Relaxed point defects in MgGeAs2 (I-42d)

Each is one defect in a periodic cell, named by the atoms that it adds and removes. Nearby atoms may have rearranged, and its site needn't be the most stable one. Unless it was free, the lattice is the bulk crystal's, which may come from another functional.

Bi in place of one Ge atom (As24BiGe11Mg12, charge -1), relaxed in r2SCAN:
48
Lattice="-8.9444 2.9815 -5.5499 -2.9815 8.9444 5.5499 2.9815 8.9444 -5.5499" pbc="T T T"
Mg -5.974 8.881 -8.517
As -4.297 10.374 -7.29
As -7.666 13.468 -7.165
As -7.436 7.32 -6.976
Ge -5.956 5.968 -5.575
Mg -3.067 8.99 -5.566
Bi -5.947 11.901 -5.578
Mg 2.931 8.943 -5.486
Mg -2.952 14.842 -5.461
Mg -8.936 14.87 -5.489
As -7.278 4.459 -4.196
As -4.632 7.458 -4.17
As -1.506 10.532 -4.234
As -7.229 16.324 -4.208
As 1.254 7.514 -4.108
As -7.484 10.238 -3.911
As -4.425 13.524 -3.854
Ge -5.863 2.919 -2.927
Mg -8.976 6.001 -2.894
Ge -0.163 9.048 -2.852
Mg -2.983 5.967 -2.795
Mg -2.994 17.913 -2.763
Ge -6.013 8.814 -2.7
Mg -8.985 11.904 -2.662
Ge 0.011 14.895 -2.731
Ge -5.879 14.998 -2.7
Mg -2.897 11.942 -2.573
As -1.506 1.653 -1.357
As -4.501 4.321 -1.446
As -1.496 7.613 -1.393
As -4.442 10.183 -1.397
As -7.434 13.617 -1.422
As -7.469 7.45 -1.32
As -10.471 10.274 -1.289
As -4.465 16.346 -1.271
As -1.423 13.597 -1.233
Mg -5.889 11.948 -0.157
Ge -3.037 3.013 -0.025
Mg 0.011 5.972 -0.037
Ge -8.905 8.908 -0.013
Ge -2.989 8.891 0.047
Ge -2.993 14.948 0.027
As -7.46 10.438 1.23
As -1.672 4.532 1.313
As -1.639 10.399 1.428
As -4.337 13.404 1.369
As -4.337 7.433 1.456
Ge -2.994 11.919 2.774

Bi in place of one Ge atom (As24BiGe11Mg12, atomic moments summing to 0.5 μB), relaxed in r2SCAN:
48
Lattice="-8.9444 2.9815 -5.5499 -2.9815 8.9444 5.5499 2.9815 8.9444 -5.5499" pbc="T T T"
Mg -6.007 8.894 -8.469
As -4.353 10.431 -7.216
As -7.65 13.463 -7.168
As -7.447 7.311 -6.959
Ge -5.956 5.975 -5.569
Mg -3.045 8.962 -5.574
Bi -5.991 11.926 -5.569
Mg 2.944 8.947 -5.543
Mg -2.941 14.883 -5.51
As -7.288 4.457 -4.215
As -4.626 7.46 -4.165
As 1.288 7.501 -4.158
As -1.459 10.49 -4.232
As -7.268 16.355 -4.19
As -7.484 10.259 -3.935
As -4.451 13.528 -3.928
Ge -5.89 2.952 -2.904
Mg -8.94 6.002 -2.904
Ge -0.126 8.993 -2.863
Mg -2.982 5.97 -2.789
Ge -0.004 14.892 -2.764
Ge -5.987 8.841 -2.705
Mg -8.996 11.932 -2.665
Ge -5.925 14.977 -2.719
Mg -2.933 11.899 -2.641
As -1.506 1.654 -1.384
As -4.497 4.321 -1.438
As -1.494 7.614 -1.393
As -4.466 10.216 -1.37
As -7.435 13.602 -1.396
As -7.473 7.492 -1.344
As -10.47 10.255 -1.329
As -1.476 13.593 -1.315
As -4.469 16.315 -1.324
Mg -5.918 11.944 -0.076
Ge -3.026 2.998 -0.034
Mg -0.017 5.951 -0.037
Ge -8.927 8.914 -0.014
Ge -2.976 8.915 0.034
Mg -0.029 11.933 0.033
Ge -2.999 14.938 0.008
As -1.678 4.501 1.327
As -7.515 10.422 1.282
As -4.326 7.447 1.424
As -1.632 10.419 1.416
As -4.332 13.418 1.378
Mg -5.965 8.956 2.772
Ge -2.991 11.926 2.766

Bi in place of one Ge atom (As48BiGe23Mg24, charge +1), relaxed in r2SCAN:
96
Lattice="8.9444 8.9444 5.5499 8.9444 -8.9444 -5.5499 -5.9629 5.9629 -11.0998" pbc="T T T"
As 4.643 -1.512 -15.298
Mg 3.032 0.046 -13.968
As 4.605 -4.475 -12.669
As -1.502 1.634 -12.506
As 4.468 1.627 -12.491
Mg 5.998 0.038 -11.114
Ge -2.982 2.981 -11.129
Ge 2.982 2.963 -11.097
Ge 8.94 2.977 -11.116
Mg 5.936 5.907 -11.097
As -1.594 4.45 -9.767
As 7.549 7.455 -9.754
As 7.599 -4.466 -9.704
As 1.645 1.464 -9.717
As 7.608 1.508 -9.704
As 4.308 4.441 -9.69
As 10.268 4.487 -9.739
As 1.627 7.437 -9.694
As 4.465 -1.368 -9.524
Mg 11.884 2.923 -8.423
Ge -2.909 5.965 -8.397
Ge 8.878 5.956 -8.387
Ge 8.946 0.008 -8.323
Mg 0.012 2.97 -8.33
Mg 5.971 2.986 -8.307
Ge 2.973 5.947 -8.313
Mg -0.009 8.935 -8.316
Mg 5.942 8.941 -8.327
Mg 6.019 -3.029 -8.226
Ge 2.977 0.067 -8.241
As 10.311 7.45 -7.119
As 7.445 -7.307 -6.941
As 1.511 -1.332 -6.9
As 7.469 -1.317 -6.908
As 10.446 1.344 -6.944
As 4.486 1.388 -6.879
As 1.484 4.606 -6.927
As 7.471 4.625 -6.922
As -1.507 7.294 -6.93
As 4.47 7.293 -6.946
As 1.49 10.574 -6.934
Ge 11.927 -0.008 -5.552
Mg 8.907 2.924 -5.564
Bi 11.928 5.957 -5.551
Mg 2.977 8.923 -5.561
Mg 8.956 -2.979 -5.547
Ge 5.956 -0.002 -5.519
Mg -2.936 2.939 -5.524
Mg 2.97 3.006 -5.503
Ge -0.003 5.958 -5.549
Ge 5.958 5.961 -5.55
Mg 8.894 8.971 -5.527
As 7.28 -4.466 -4.192
As 4.616 -1.499 -4.151
As 10.587 -1.494 -4.16
As 13.253 1.497 -4.164
As 7.303 7.438 -4.153
As 1.332 7.452 -4.16
As 4.645 10.411 -4.196
As 1.328 1.492 -4.149
As 7.293 1.478 -4.137
As 4.63 4.486 -4.145
As 10.431 4.345 -3.982
Ge 5.962 -2.988 -2.772
Ge 11.923 -2.992 -2.775
Mg 2.974 -0.002 -2.775
Mg 8.94 -0.02 -2.779
Mg 14.898 -0.003 -2.776
Ge -0.007 2.984 -2.767
Ge 5.96 2.985 -2.765
Mg 2.977 5.969 -2.77
Ge 5.968 8.941 -2.769
Ge 11.919 2.909 -2.702
Mg 8.89 6.007 -2.674
As 7.467 -1.664 -1.399
As 13.41 -1.65 -1.4
As 4.473 1.635 -1.399
As 1.487 4.326 -1.392
As 7.436 4.303 -1.354
As 13.388 4.308 -1.372
As 4.475 7.601 -1.387
As 7.472 10.276 -1.397
As 10.402 1.592 -1.343
Mg 5.993 0.002 -0.038
Ge 2.99 2.982 -0.021
Ge 8.93 2.966 0.028
Ge 14.894 2.968 -0.008
Mg 5.947 5.96 0.016
Mg 11.919 5.953 0.031
Ge 8.941 8.944 0.017
As 4.315 4.458 1.392
As 10.266 4.468 1.396
As 7.592 7.452 1.388
Ge 8.93 5.963 2.779
As 10.425 7.303 4.152
Mg 8.943 8.943 5.528
